Relaxed structures from a DFT study of these cases:
- the reaction Hf(hfac)2* + F* + Hhfac(g) → Hf(hfac)3* + HF(g) at a top Hf atom (originally bonded to 6 F) on amorphous HfF4
- the reaction Hf(hfac)3* + F* → Hf vacancy + HfF(hfac)3(g) at a top Hf atom (originally bonded to 6 F) on amorphous HfF4
- the reaction Hf* + 4 F* → Hf vacancy + HfF4(g) at a top Hf atom (originally bonded to 6 F) on amorphous HfF4
- the reaction Hf* + 4 F* + 3 Hhfac(g) → Hf vacancy + HfF(hfac)3(g) + 3 HF(g) at a top Hf atom (originally bonded to 6 F) on amorphous HfF4
- a top Hf atom (originally bonded to 6 F) carrying 2 hfac (the surface has 2 F fewer) on amorphous HfF4
- a top Hf atom (originally bonded to 6 F) carrying 3 hfac (the surface has 3 F fewer) on amorphous HfF4

They can include metastable forms and reference structures, such as a clean host or a free molecule. Learned potentials proposed many of the starting structures, and made any amorphous part.

A slab (C15F99H3Hf21O6), relaxed in r2SCAN+rVV10 with the first 41 atoms held:
144
Lattice="11.8 0 0 0 11.8 0 0 0 30" pbc="T T F"
F 5.717 9.584 6
F 1.492 7.548 6.907
F 9.397 2.659 7.144
F 1.214 11.111 7.293
F 5.964 4.958 7.647
F 2.848 3.16 7.697
F 9.274 11.02 7.718
F 5.382 11.571 7.737
F 3.58 6.214 7.822
F 3.494 8.928 7.803
Hf 5.394 9.531 7.841
F 5.854 7.575 8.051
F 11.416 1.073 8.326
F 5.754 2.096 8.572
F 0.294 3.442 8.555
F 7.288 9.639 8.612
F 8.407 6.707 8.658
Hf 2.073 7.484 8.687
Hf 10.201 2.698 8.822
F 10.072 4.825 8.817
F 11.653 7.276 8.796
F 3.118 0.094 8.944
F 1.584 5.478 9.087
Hf 5.205 5.897 9.073
Hf 1.021 11.507 9.11
F 1.482 9.423 9.271
Hf 2.189 3.504 9.42
Hf 8.826 10.73 9.517
Hf 5.036 0.693 9.615
F 9.318 0.978 9.594
F 9.474 8.8 9.646
Hf 9.971 6.732 9.745
F 4.931 10.3 9.732
F 11.016 10.793 9.744
F 8.427 3.249 9.844
F 3.878 7.447 9.807
F 1.375 1.622 9.867
F 7.02 11.754 9.894
F 3.743 4.77 10.005
F 3.712 2.307 10.123
F 6.196 4.356 10.172
F 6.232 6.838 10.565
F 1.537 7.137 10.775
F 10.876 2.733 10.879
F 10.945 5.3 10.961
F 6.025 1.924 11.125
F 1.803 11.309 11.097
F 8.626 6.487 11.214
F 1.266 3.864 11.338
F 4.198 0.206 11.529
F 10.972 7.698 11.453
F 7.521 8.893 11.539
Hf 7.311 3.411 11.57
F 9.057 11.09 11.554
F 2.688 8.991 11.825
F 8.385 1.676 12.045
F 9.157 4.111 12.259
F 0.309 9.725 12.272
F 6.826 5.163 12.436
Hf 11.275 3.991 12.474
Hf 7.131 7.276 12.534
Hf 0.923 7.819 12.531
F 11.195 0.078 12.566
Hf 3.023 10.789 12.622
F 4.934 10 12.692
F 5.04 7.331 12.762
F 0.389 5.884 12.965
F 3.41 2.089 13.099
Hf 9.374 0.406 13.278
F 10.516 2.293 13.356
F 4.144 4.887 13.444
F 6.602 2.882 13.454
F 8.658 6.97 13.645
F 2.515 7.084 13.595
F 7.488 11.22 13.577
F 1.567 0.023 13.691
F 1.099 3.499 13.773
F 9.825 10.212 13.878
F 6.869 8.799 14.038
F 1.972 9.521 14.029
F 11.628 8.348 14.21
Hf 0.026 10.491 14.278
Hf 3.029 3.394 14.436
F 10.66 4.622 14.397
F 3.933 11.291 14.427
F 6.221 6.308 14.583
Hf 4.285 6.69 14.626
Hf 5.842 10.467 14.55
F 8.395 1.434 14.766
F 10.721 0.323 14.944
F 8.347 3.936 14.928
F 4.47 8.724 14.891
F 5.971 0.754 14.974
F 4.902 3.215 15.319
F 2.799 5.232 15.364
Hf 6.847 2.57 15.577
F 2.423 2.406 15.936
F 0.381 10.274 16.113
Hf 9.795 4.569 16.242
F 1.831 7.634 16.325
O 8.758 6.3 16.388
F 8.855 9.018 16.392
F 6.183 10.192 16.376
F 4.522 6.629 16.527
O 11.434 5.916 16.58
O 6.795 4.427 16.781
O 11.33 3.268 16.89
F 8.388 0.082 17.005
O 8.801 2.718 16.991
C 8.062 6.958 17.228
F 6.352 1.81 17.255
C 0.659 5.821 17.308
C 1.414 7.148 17.511
C 8.622 8.352 17.526
C 0.538 3.444 17.644
F 0.783 1.079 17.68
C 6.408 5.227 17.662
F 4.369 4.042 17.944
C 1.13 4.663 17.928
C 6.959 6.495 17.908
C 8.906 2.128 18.127
F 0.602 8.048 18.057
C 8.715 0.599 18.182
F 9.79 8.208 18.171
F 2.471 7 18.306
F 7.815 9.078 18.301
C 1.037 2.181 18.364
O 9.638 4.873 18.377
H 2.01 4.703 18.549
F 9.889 0.061 18.555
C 5.31 4.713 18.607
H 6.472 7.141 18.621
F 2.329 2.24 18.67
F 7.802 0.258 19.09
C 9.233 2.742 19.317
F 4.727 5.68 19.316
C 9.513 4.105 19.365
F 0.352 2.107 19.539
F 5.896 3.862 19.476
H 9.25 2.157 20.224
C 9.707 4.808 20.716
F 10.932 5.341 20.773
F 8.812 5.793 20.838
F 9.562 3.972 21.746

A slab (C15F99H3Hf21O6), relaxed in r2SCAN+rVV10 with the first 41 atoms held:
144
Lattice="11.8 0 0 0 11.8 0 0 0 30" pbc="T T F"
F 5.717 9.584 6
F 1.492 7.548 6.907
F 9.397 2.659 7.144
F 1.214 11.111 7.293
F 5.964 4.958 7.647
F 2.848 3.16 7.697
F 9.274 11.02 7.718
F 5.382 11.571 7.737
F 3.58 6.214 7.822
F 3.494 8.928 7.803
Hf 5.394 9.531 7.841
F 5.854 7.575 8.051
F 11.416 1.073 8.326
F 5.754 2.096 8.572
F 0.294 3.442 8.555
F 7.288 9.639 8.612
F 8.407 6.707 8.658
Hf 2.073 7.484 8.687
Hf 10.201 2.698 8.822
F 10.072 4.825 8.817
F 11.653 7.276 8.796
F 3.118 0.094 8.944
F 1.584 5.478 9.087
Hf 5.205 5.897 9.073
Hf 1.021 11.507 9.11
F 1.482 9.423 9.271
Hf 2.189 3.504 9.42
Hf 8.826 10.73 9.517
Hf 5.036 0.693 9.615
F 9.318 0.978 9.594
F 9.474 8.8 9.646
Hf 9.971 6.732 9.745
F 4.931 10.3 9.732
F 11.016 10.793 9.744
F 8.427 3.249 9.844
F 3.878 7.447 9.807
F 1.375 1.622 9.867
F 7.02 11.754 9.894
F 3.743 4.77 10.005
F 3.712 2.307 10.123
F 6.196 4.356 10.172
F 6.298 6.803 10.557
F 1.573 7.32 10.816
F 10.856 2.737 10.884
F 10.902 5.28 10.991
F 6.007 1.889 11.09
F 1.734 11.314 11.163
F 1.265 3.85 11.338
F 8.683 6.529 11.352
F 10.97 7.682 11.388
F 4.174 0.296 11.511
Hf 7.322 3.357 11.492
F 8.903 10.996 11.573
F 7.471 8.787 11.671
F 8.362 1.612 12.011
F 9.102 4.037 12.2
F 11.045 0.218 12.289
F 2.53 9.216 12.315
F 6.818 5.08 12.407
Hf 11.24 3.953 12.528
F 0.105 9.667 12.489
Hf 7.083 7.141 12.58
F 5.04 7.184 12.633
Hf 0.83 7.769 12.622
F 4.843 10.166 12.755
Hf 2.965 11.114 12.762
F 0.374 5.812 12.996
Hf 9.389 0.355 13.236
F 2.567 1.411 13.165
F 6.572 2.801 13.302
F 4.143 4.516 13.295
F 2.571 6.837 13.285
F 10.466 2.286 13.439
F 7.242 11.199 13.669
F 1.089 3.403 13.796
F 9.593 10.142 13.846
F 8.489 6.489 14.037
F 11.007 8.014 14.044
F 6.882 8.618 14.091
F 1.357 11.179 14.075
F 4.686 1.755 14.24
F 10.313 4.765 14.191
Hf 3.072 3.064 14.366
F 1.398 8.715 14.434
F 6.119 6.172 14.475
Hf 4.169 6.435 14.473
Hf 11.523 9.981 14.572
F 8.294 1.425 14.721
F 4.382 8.511 14.685
Hf 5.754 10.224 14.654
F 3.861 11.122 14.676
F 10.744 0.103 14.847
F 7.756 3.984 15.015
F 2.736 4.962 15.146
Hf 6.49 2.315 15.265
F 4.974 3.634 15.592
F 6.097 0.358 15.681
Hf 9.018 5.392 15.825
F 2.594 2.319 16.021
O 9.883 3.398 16.305
O 10.971 5.922 16.38
F 4.309 6.587 16.356
F 6.039 9.691 16.444
F 11.7 9.737 16.422
O 8.885 7.404 16.477
F 8.939 10.123 16.545
F 1.592 7.11 16.558
C 10.935 3.104 16.917
O 7.022 5.515 16.865
C 0.117 5.309 16.959
F 0.267 1.008 17.117
O 7.171 2.624 17.154
C 0.199 3.956 17.225
F 9.897 0.986 17.256
C 8.219 8.026 17.363
C 10.995 1.687 17.525
C 1.188 6.254 17.504
H 1.057 3.566 17.75
C 8.756 9.421 17.687
C 6.607 6.301 17.752
O 9.108 4.968 18.017
F 2.244 5.596 17.98
F 4.948 1.712 18.145
C 7.132 7.552 18.061
F 4.917 4.686 18.275
F 9.928 9.314 18.312
C 7.096 2.639 18.422
F 0.655 6.973 18.503
F 7.937 10.123 18.467
C 5.498 5.805 18.701
H 6.653 8.172 18.801
F 11.076 1.812 18.869
F 4.578 6.729 18.949
C 5.995 1.721 18.985
F 6.456 0.468 19.083
C 8.797 4.384 19.07
C 7.884 3.334 19.312
F 6.088 5.524 19.896
F 5.568 2.109 20.186
F 10.838 4.775 20.176
C 9.52 4.983 20.301
H 7.699 3.125 20.354
F 9.308 6.301 20.35
F 9.125 4.451 21.461

A slab (C15F99H3Hf21O6), relaxed in r2SCAN+rVV10 with the first 41 atoms held:
144
Lattice="11.8 0 0 0 11.8 0 0 0 30" pbc="T T F"
F 5.717 9.584 6
F 1.492 7.548 6.907
F 9.397 2.659 7.144
F 1.214 11.111 7.293
F 5.964 4.958 7.647
F 2.848 3.16 7.697
F 9.274 11.02 7.718
F 5.382 11.571 7.737
F 3.58 6.214 7.822
F 3.494 8.928 7.803
Hf 5.394 9.531 7.841
F 5.854 7.575 8.051
F 11.416 1.073 8.326
F 5.754 2.096 8.572
F 0.294 3.442 8.555
F 7.288 9.639 8.612
F 8.407 6.707 8.658
Hf 2.073 7.484 8.687
Hf 10.201 2.698 8.822
F 10.072 4.825 8.817
F 11.653 7.276 8.796
F 3.118 0.094 8.944
F 1.584 5.478 9.087
Hf 5.205 5.897 9.073
Hf 1.021 11.507 9.11
F 1.482 9.423 9.271
Hf 2.189 3.504 9.42
Hf 8.826 10.73 9.517
Hf 5.036 0.693 9.615
F 9.318 0.978 9.594
F 9.474 8.8 9.646
Hf 9.971 6.732 9.745
F 4.931 10.3 9.732
F 11.016 10.793 9.744
F 8.427 3.249 9.844
F 3.878 7.447 9.807
F 1.375 1.622 9.867
F 7.02 11.754 9.894
F 3.743 4.77 10.005
F 3.712 2.307 10.123
F 6.196 4.356 10.172
F 6.293 6.811 10.561
F 1.585 7.308 10.81
F 10.86 2.697 10.883
F 10.889 5.246 10.993
F 6.003 1.891 11.091
F 1.736 11.338 11.166
F 1.262 3.837 11.343
F 8.672 6.522 11.344
F 10.968 7.633 11.374
F 4.188 0.296 11.506
Hf 7.312 3.359 11.5
F 8.957 11.057 11.561
F 7.491 8.804 11.671
F 8.338 1.612 12.032
F 9.096 4.02 12.204
F 2.613 9.22 12.286
F 0.187 9.612 12.326
F 6.817 5.087 12.413
Hf 11.224 3.927 12.527
F 5.044 7.195 12.64
Hf 7.085 7.157 12.575
Hf 0.84 7.733 12.62
F 11.08 11.727 12.689
F 4.897 10.197 12.768
Hf 2.985 11.106 12.751
F 0.364 5.78 13.008
F 2.597 1.449 13.139
Hf 9.261 0.34 13.327
F 6.553 2.801 13.32
F 4.141 4.528 13.302
F 2.581 6.834 13.296
F 10.46 2.207 13.382
F 7.26 11.245 13.665
F 1.054 3.383 13.81
F 9.48 10.09 13.821
F 10.992 8.064 13.938
F 8.504 6.502 14.012
F 1.385 11.231 14.044
F 6.886 8.65 14.094
F 10.297 4.708 14.196
F 4.664 1.793 14.302
Hf 3.045 3.086 14.361
F 1.37 8.77 14.352
Hf 11.466 10.09 14.354
F 6.134 6.202 14.481
Hf 4.18 6.444 14.487
F 4.384 8.523 14.686
Hf 5.749 10.239 14.677
F 3.862 11.128 14.675
F 8.261 1.484 14.771
F 10.486 0.077 14.999
F 7.742 4.005 15.021
F 2.716 4.988 15.138
Hf 6.46 2.375 15.309
F 6.101 0.376 15.642
F 4.963 3.706 15.606
Hf 9.001 5.433 15.818
F 2.579 2.362 16.029
F 11.602 9.782 16.203
O 10.96 5.971 16.323
O 9.838 3.445 16.367
F 4.316 6.599 16.369
O 8.83 7.448 16.444
F 1.588 7.155 16.48
F 5.957 9.711 16.478
F 8.764 10.19 16.53
C 0.102 5.369 16.922
O 7.024 5.51 16.854
F 0.214 1.051 17.035
C 10.908 3.161 16.955
O 7.091 2.63 17.225
C 0.176 4.023 17.226
C 8.164 8.052 17.342
F 9.87 1.065 17.402
C 1.176 6.324 17.446
C 11.005 1.744 17.559
C 6.597 6.286 17.747
C 8.673 9.461 17.661
H 1.039 3.644 17.751
F 2.226 5.676 17.946
O 9.129 5.133 18.013
C 7.095 7.549 18.052
F 4.925 4.646 18.243
F 9.882 9.385 18.214
F 6.009 0.576 18.356
F 0.638 7.068 18.423
C 7.36 2.526 18.463
F 7.874 10.118 18.505
C 5.522 5.739 18.703
H 6.61 8.155 18.799
F 11.23 1.856 18.886
C 8.918 4.471 19.044
F 4.612 6.647 19.032
C 6.569 1.427 19.209
C 8.19 3.283 19.267
F 5.593 2.002 19.93
F 6.163 5.393 19.855
F 7.353 0.741 20.047
F 10.927 4.815 20.223
H 8.208 2.952 20.295
C 9.613 5.09 20.284
F 9.463 6.414 20.277
F 9.146 4.62 21.444

A slab (C15F99H3Hf21O6), relaxed in r2SCAN+rVV10 with the first 41 atoms held:
144
Lattice="11.8 0 0 0 11.8 0 0 0 30" pbc="T T F"
F 5.717 9.584 6
F 1.492 7.548 6.907
F 9.397 2.659 7.144
F 1.214 11.111 7.293
F 5.964 4.958 7.647
F 2.848 3.16 7.697
F 9.274 11.02 7.718
F 5.382 11.571 7.737
F 3.58 6.214 7.822
F 3.494 8.928 7.803
Hf 5.394 9.531 7.841
F 5.854 7.575 8.051
F 11.416 1.073 8.326
F 5.754 2.096 8.572
F 0.294 3.442 8.555
F 7.288 9.639 8.612
F 8.407 6.707 8.658
Hf 2.073 7.484 8.687
Hf 10.201 2.698 8.822
F 10.072 4.825 8.817
F 11.653 7.276 8.796
F 3.118 0.094 8.944
F 1.584 5.478 9.087
Hf 5.205 5.897 9.073
Hf 1.021 11.507 9.11
F 1.482 9.423 9.271
Hf 2.189 3.504 9.42
Hf 8.826 10.73 9.517
Hf 5.036 0.693 9.615
F 9.318 0.978 9.594
F 9.474 8.8 9.646
Hf 9.971 6.732 9.745
F 4.931 10.3 9.732
F 11.016 10.793 9.744
F 8.427 3.249 9.844
F 3.878 7.447 9.807
F 1.375 1.622 9.867
F 7.02 11.754 9.894
F 3.743 4.77 10.005
F 3.712 2.307 10.123
F 6.196 4.356 10.172
F 6.197 6.865 10.569
F 1.503 7.297 10.82
F 10.889 2.746 10.874
F 11.026 5.298 10.923
F 1.719 11.213 11.115
F 6.067 1.962 11.181
F 8.628 6.482 11.239
F 1.308 3.882 11.318
F 10.897 7.692 11.398
F 7.551 8.931 11.447
F 4.144 0.218 11.48
F 9.043 11.165 11.548
Hf 7.37 3.442 11.575
F 11.352 0.502 12.148
F 8.502 1.743 12.061
F 9.247 4.158 12.313
Hf 11.367 3.95 12.438
F 6.84 5.157 12.448
Hf 7.079 7.328 12.447
F 2.387 9.125 12.366
Hf 0.738 7.752 12.631
F 11.782 9.667 12.603
F 4.664 10.054 12.844
Hf 2.879 11.054 12.772
F 5.145 6.939 13.029
Hf 9.729 0.485 13.139
F 2.368 1.276 13.082
F 0.1 5.797 13.132
F 2.425 6.645 13.231
F 4 4.389 13.358
F 6.823 2.936 13.536
F 10.574 2.446 13.557
F 1.156 3.437 13.702
F 9.56 10.337 13.736
F 4.654 1.478 13.771
F 8.335 6.874 13.782
F 6.73 8.856 13.871
F 6.586 11.532 13.947
F 10.837 7.992 13.997
F 1.308 10.967 14.111
Hf 3.1 2.784 14.363
F 1.249 8.493 14.492
F 8.428 1.18 14.629
Hf 3.89 6.247 14.667
Hf 11.399 9.826 14.723
F 3.625 11.001 14.748
F 10.942 0.079 14.802
F 4.282 8.382 14.843
F 10.233 5.161 14.941
Hf 5.455 10.042 14.877
Hf 6.405 1.608 15.049
F 2.802 4.555 15.386
F 5.557 5.742 15.407
F 4.863 2.921 15.556
F 2.366 1.867 15.829
F 5.549 0.066 16.057
F 11.495 3.856 16.114
F 9.861 9.536 16.082
C 10.649 4.888 16.197
F 2.957 6.86 16.212
F 6.195 9.378 16.491
F 7.151 2.257 16.641
F 0.387 9.573 16.559
O 10.695 7.203 16.707
F 9.577 4.51 16.894
C 11.286 6.101 16.894
F 9.988 1.651 17.146
H 1.092 4.923 17.682
C 0.588 5.876 17.704
Hf 10.589 8.954 17.984
O 10.869 11.088 18.032
F 0.109 1.939 18.118
C 10.626 1.597 18.315
O 8.609 9.68 18.329
C 1.102 6.909 18.479
F 6.718 11.44 18.525
O 0.576 8.042 18.669
C 10.566 0.172 18.877
F 3.025 5.565 18.916
O 9.619 7.302 18.96
F 10.079 2.493 19.143
F 3.247 7.718 19.054
C 7.643 9.316 19.051
F 7.928 4.897 19.222
F 5.339 9.913 19.218
C 2.41 6.699 19.255
C 6.58 10.392 19.325
C 8.522 7.146 19.564
C 7.506 8.085 19.681
O 10.667 9.432 20.086
C 8.331 5.749 20.172
H 6.617 7.861 20.249
C 10.259 11.761 20.217
F 2.132 6.644 20.569
F 6.747 10.817 20.598
F 9.478 5.295 20.681
C 10.393 10.479 20.735
H 10.014 0.791 20.859
F 7.412 5.755 21.145
C 10.226 10.236 22.24
F 9.259 9.33 22.443
F 11.361 9.758 22.758
F 9.897 11.351 22.9

A slab (C15F99H3Hf21O6), relaxed in r2SCAN+rVV10 with the first 41 atoms held:
144
Lattice="11.8 0 0 0 11.8 0 0 0 30" pbc="T T F"
F 5.717 9.584 6
F 1.492 7.548 6.907
F 9.397 2.659 7.144
F 1.214 11.111 7.293
F 5.964 4.958 7.647
F 2.848 3.16 7.697
F 9.274 11.02 7.718
F 5.382 11.571 7.737
F 3.58 6.214 7.822
F 3.494 8.928 7.803
Hf 5.394 9.531 7.841
F 5.854 7.575 8.051
F 11.416 1.073 8.326
F 5.754 2.096 8.572
F 0.294 3.442 8.555
F 7.288 9.639 8.612
F 8.407 6.707 8.658
Hf 2.073 7.484 8.687
Hf 10.201 2.698 8.822
F 10.072 4.825 8.817
F 11.653 7.276 8.796
F 3.118 0.094 8.944
F 1.584 5.478 9.087
Hf 5.205 5.897 9.073
Hf 1.021 11.507 9.11
F 1.482 9.423 9.271
Hf 2.189 3.504 9.42
Hf 8.826 10.73 9.517
Hf 5.036 0.693 9.615
F 9.318 0.978 9.594
F 9.474 8.8 9.646
Hf 9.971 6.732 9.745
F 4.931 10.3 9.732
F 11.016 10.793 9.744
F 8.427 3.249 9.844
F 3.878 7.447 9.807
F 1.375 1.622 9.867
F 7.02 11.754 9.894
F 3.743 4.77 10.005
F 3.712 2.307 10.123
F 6.196 4.356 10.172
F 6.208 6.856 10.559
F 1.502 7.332 10.816
F 10.904 2.787 10.869
F 11.075 5.335 10.907
F 1.749 11.162 11.13
F 6.062 1.96 11.158
F 8.626 6.464 11.208
F 1.317 3.904 11.334
F 10.877 7.71 11.422
F 7.504 8.915 11.439
F 4.153 0.236 11.479
Hf 7.362 3.439 11.571
F 9.049 11.097 11.572
F 8.494 1.735 11.995
F 11.342 0.456 12.056
F 9.252 4.162 12.267
Hf 11.368 4 12.446
Hf 7.068 7.315 12.449
F 6.906 5.161 12.487
F 2.269 9.126 12.53
Hf 0.718 7.778 12.603
F 11.487 9.529 12.847
Hf 2.931 11.089 12.815
F 4.64 10.048 12.872
F 5.122 6.811 12.964
Hf 9.73 0.524 13.08
F 2.324 1.268 13.131
F 11.747 5.913 13.163
F 2.321 6.661 13.222
F 3.924 4.407 13.361
F 10.586 2.445 13.473
F 6.798 2.911 13.499
F 4.628 1.522 13.744
F 1.131 3.522 13.739
F 8.538 7.055 13.651
F 6.594 8.708 13.876
F 9.469 10.52 13.969
F 6.511 11.516 13.984
F 1.348 10.816 14.106
Hf 3.091 2.785 14.42
F 8.425 1.211 14.56
Hf 3.839 6.251 14.642
F 0.471 8.195 14.637
F 11.058 0.281 14.688
F 4.211 8.335 14.664
F 10.226 4.8 14.781
F 3.695 11.096 14.75
Hf 6.397 1.561 15.04
Hf 5.453 9.962 15.042
Hf 11.349 10.07 14.961
F 8.104 4.836 15.287
F 2.858 4.527 15.467
F 5.484 5.889 15.505
F 4.856 2.884 15.581
F 2.299 1.849 15.839
C 9.306 4.895 15.814
F 9.92 9.044 15.895
F 2.658 6.924 15.97
F 7.341 9.662 16.002
F 5.621 0.072 16.143
F 7.204 2.262 16.584
F 9.509 3.828 16.58
C 9.589 6.193 16.597
F 0.389 10.374 16.608
O 8.63 6.992 16.743
F 4.854 9.483 16.772
H 11.597 5.511 16.945
F 10.704 1.255 17.08
C 10.873 6.291 17.127
Hf 8.471 8.974 17.64
O 9.541 10.83 17.713
C 11.18 7.326 18
F 4.571 6.293 18.265
O 6.832 7.869 18.305
O 10.42 8.284 18.303
F 1.478 8.361 18.327
C 10.629 1.039 18.387
O 7.069 10.541 18.374
F 1.411 6.204 18.549
C 0.73 7.336 18.738
C 9.958 11.491 18.704
F 5.787 1.002 18.854
F 0.064 1.079 18.901
F 9.92 2.036 18.941
C 5.848 8.09 19.085
C 6.106 10.469 19.17
C 5.036 6.83 19.395
C 5.472 9.304 19.613
C 5.638 0.02 19.734
O 8.658 9.125 19.771
F 5.816 5.923 20
C 9.865 11.152 20.05
F 0.512 7.479 20.053
F 4.364 11.789 20.135
F 3.996 7.086 20.198
H 4.618 9.369 20.267
C 9.231 9.995 20.481
H 10.292 0.021 20.781
F 6.404 0.302 20.811
C 9.16 9.681 21.981
F 9.758 8.511 22.227
F 7.88 9.585 22.361
F 9.75 10.619 22.728
